Relaxed structures: TiN(001) on SrHfO3(001) (orthorhombic perovskite structure)

The metal film is strained to fit the substrate, and the learned potential PET-MAD placed it. DFT then relaxed the substrate's upper half and the film's two nearest planes, with the rest of the film rigid.

The substrate's slab alone (24 Hf, 72 O and 24 Sr atoms), relaxed in r2SCAN+rVV10:
120
Lattice="5.781 0 0 0 24.4178 0 0 0 30.0814" pbc="T T F"
O 3.882 4.115 5.5
O 3.882 8.093 5.5
O 3.882 12.255 5.5
O 3.882 16.233 5.5
O 3.882 20.394 5.5
O 3.882 24.372 5.5
O 0.201 2.034 6.038
O 0.201 10.174 6.038
O 0.201 18.313 6.038
Sr 2.749 2.035 6.189
Sr 2.749 10.174 6.189
Sr 2.749 18.313 6.189
Sr 2.731 6.104 6.349
Sr 2.731 14.244 6.349
Sr 2.731 22.383 6.349
Hf 5.54 0.048 6.476
Hf 5.539 4.021 6.476
O 0.145 6.104 6.472
Hf 5.54 8.187 6.476
Hf 5.539 12.161 6.476
O 0.145 14.243 6.472
Hf 5.54 16.326 6.476
Hf 5.539 20.3 6.476
O 0.145 22.383 6.472
O 1.655 0.17 7.608
O 1.655 3.899 7.608
O 1.655 8.309 7.608
O 1.655 12.039 7.608
O 1.655 16.448 7.608
O 1.655 20.178 7.608
O 4.643 0.25 8.194
O 4.643 3.819 8.194
O 4.643 8.389 8.194
O 4.643 11.958 8.194
O 4.643 16.528 8.194
O 4.643 20.098 8.194
O 3.046 6.104 8.876
O 3.046 14.244 8.876
O 3.046 22.383 8.876
Sr 0.161 2.034 9.342
Hf 2.835 4.086 9.261
Sr 5.63 6.104 9.323
Hf 2.835 8.123 9.261
Sr 0.161 10.174 9.342
Hf 2.835 12.225 9.261
Sr 5.63 14.243 9.323
Hf 2.835 16.262 9.261
Sr 0.161 18.313 9.342
Hf 2.835 20.364 9.261
Sr 5.63 22.383 9.323
Hf 2.835 24.401 9.261
O 2.79 2.035 9.633
O 2.79 10.174 9.633
O 2.79 18.313 9.633
O 1.257 4.371 10.546
O 1.257 7.838 10.546
O 1.257 12.51 10.546
O 1.257 15.977 10.546
O 1.257 20.65 10.546
O 1.257 24.116 10.546
O 4.138 4.354 10.942
O 4.138 7.855 10.942
O 4.138 12.493 10.942
O 4.138 15.994 10.942
O 4.138 20.633 10.942
O 4.138 24.133 10.942
O 5.692 2.035 11.835
O 5.692 10.174 11.835
O 5.692 18.313 11.835
Sr 3.054 2.035 12.122
Sr 2.739 6.104 12.148
Sr 3.054 10.174 12.122
Sr 2.739 14.244 12.148
Sr 3.054 18.313 12.122
Sr 2.739 22.383 12.148
Hf 5.729 4.083 12.213
Hf 5.729 8.126 12.213
Hf 5.729 12.222 12.213
Hf 5.729 16.265 12.213
Hf 5.729 20.361 12.213
Hf 5.729 24.404 12.213
O 0.154 6.104 12.589
O 0.154 14.244 12.589
O 0.154 22.383 12.589
O 1.761 0.246 13.274
O 1.761 3.824 13.274
O 1.761 8.386 13.274
O 1.761 11.963 13.274
O 1.761 16.525 13.274
O 1.761 20.102 13.274
O 4.559 0.173 13.871
O 4.559 3.896 13.871
O 4.559 8.313 13.871
O 4.559 12.035 13.871
O 4.559 16.452 13.871
O 4.559 20.174 13.871
Hf 2.656 0.048 14.993
Hf 2.656 4.021 14.993
O 3.042 6.104 14.993
Hf 2.656 8.188 14.993
Hf 2.656 12.16 14.993
O 3.042 14.244 14.993
Hf 2.656 16.327 14.993
Hf 2.656 20.3 14.993
O 3.042 22.383 14.993
Sr 5.629 6.104 15.121
Sr 5.629 14.244 15.121
Sr 5.629 22.383 15.121
Sr 5.644 2.035 15.298
Sr 5.644 10.174 15.298
Sr 5.644 18.313 15.298
O 3.095 2.035 15.433
O 3.095 10.174 15.433
O 3.095 18.313 15.433
O 1.001 4.117 15.972
O 1.001 8.092 15.972
O 1.001 12.256 15.972
O 1.001 16.231 15.972
O 1.001 20.395 15.972
O 1.001 24.37 15.972

The strained film alone (64 N and 64 Ti atoms), relaxed in r2SCAN+rVV10:
128
Lattice="5.781 0 0 0 24.4178 0 0 0 30.0814" pbc="T T F"
N 0.617 2.552 18.134
N 3.507 2.552 18.134
N 0.617 5.604 18.134
N 3.507 5.604 18.134
N 0.617 8.656 18.134
N 3.507 8.656 18.134
N 0.617 11.708 18.134
N 3.507 11.708 18.134
N 0.617 14.761 18.134
N 3.507 14.761 18.134
N 0.617 17.813 18.134
N 3.507 17.813 18.134
N 0.617 20.865 18.134
N 3.507 20.865 18.134
N 0.617 23.917 18.134
N 3.507 23.917 18.134
Ti 2.062 1.026 18.291
Ti 4.953 1.026 18.291
Ti 2.062 4.078 18.291
Ti 4.953 4.078 18.291
Ti 2.062 7.13 18.291
Ti 4.953 7.13 18.291
Ti 2.062 10.182 18.291
Ti 4.953 10.182 18.291
Ti 2.062 13.235 18.291
Ti 4.953 13.235 18.291
Ti 2.062 16.287 18.291
Ti 4.953 16.287 18.291
Ti 2.062 19.339 18.291
Ti 4.953 19.339 18.291
Ti 2.062 22.391 18.291
Ti 4.953 22.391 18.291
N 2.062 1.026 20.286
N 4.952 1.026 20.286
Ti 0.617 2.552 20.302
Ti 3.507 2.552 20.302
N 2.062 4.078 20.286
N 4.952 4.078 20.286
Ti 0.617 5.604 20.302
Ti 3.507 5.604 20.302
N 2.062 7.13 20.286
N 4.952 7.13 20.286
Ti 0.617 8.656 20.302
Ti 3.507 8.656 20.302
N 2.062 10.182 20.286
N 4.952 10.182 20.286
Ti 0.617 11.709 20.302
Ti 3.507 11.709 20.302
N 2.062 13.235 20.286
N 4.952 13.235 20.286
Ti 0.617 14.761 20.302
Ti 3.507 14.761 20.302
N 2.062 16.287 20.286
N 4.952 16.287 20.286
Ti 0.617 17.813 20.302
Ti 3.507 17.813 20.302
N 2.062 19.339 20.286
N 4.952 19.339 20.286
Ti 0.617 20.865 20.302
Ti 3.507 20.865 20.302
N 2.062 22.391 20.286
N 4.952 22.391 20.286
Ti 0.617 23.917 20.302
Ti 3.507 23.917 20.302
Ti 2.062 1.025 22.413
Ti 4.952 1.025 22.413
N 0.616 2.552 22.413
N 3.507 2.552 22.413
Ti 2.062 4.078 22.413
Ti 4.952 4.078 22.413
N 0.616 5.604 22.413
N 3.507 5.604 22.413
Ti 2.062 7.13 22.413
Ti 4.952 7.13 22.413
N 0.616 8.656 22.413
N 3.507 8.656 22.413
Ti 2.062 10.182 22.413
Ti 4.952 10.182 22.413
N 0.616 11.708 22.413
N 3.507 11.708 22.413
Ti 2.062 13.234 22.413
Ti 4.952 13.234 22.413
N 0.616 14.76 22.413
N 3.507 14.76 22.413
Ti 2.062 16.287 22.413
Ti 4.952 16.287 22.413
N 0.616 17.813 22.413
N 3.507 17.813 22.413
Ti 2.062 19.339 22.413
Ti 4.952 19.339 22.413
N 0.616 20.865 22.413
N 3.507 20.865 22.413
Ti 2.062 22.391 22.413
Ti 4.952 22.391 22.413
N 0.616 23.917 22.413
N 3.507 23.917 22.413
N 2.062 1.025 24.525
N 4.952 1.025 24.525
Ti 0.616 2.552 24.525
Ti 3.507 2.552 24.525
N 2.062 4.078 24.525
N 4.952 4.078 24.525
Ti 0.616 5.604 24.525
Ti 3.507 5.604 24.525
N 2.062 7.13 24.525
N 4.952 7.13 24.525
Ti 0.616 8.656 24.525
Ti 3.507 8.656 24.525
N 2.062 10.182 24.525
N 4.952 10.182 24.525
Ti 0.616 11.708 24.525
Ti 3.507 11.708 24.525
N 2.062 13.234 24.525
N 4.952 13.234 24.525
Ti 0.616 14.76 24.525
Ti 3.507 14.76 24.525
N 2.062 16.287 24.525
N 4.952 16.287 24.525
Ti 0.616 17.813 24.525
Ti 3.507 17.813 24.525
N 2.062 19.339 24.525
N 4.952 19.339 24.525
Ti 0.616 20.865 24.525
Ti 3.507 20.865 24.525
N 2.062 22.391 24.525
N 4.952 22.391 24.525
Ti 0.616 23.917 24.525
Ti 3.507 23.917 24.525
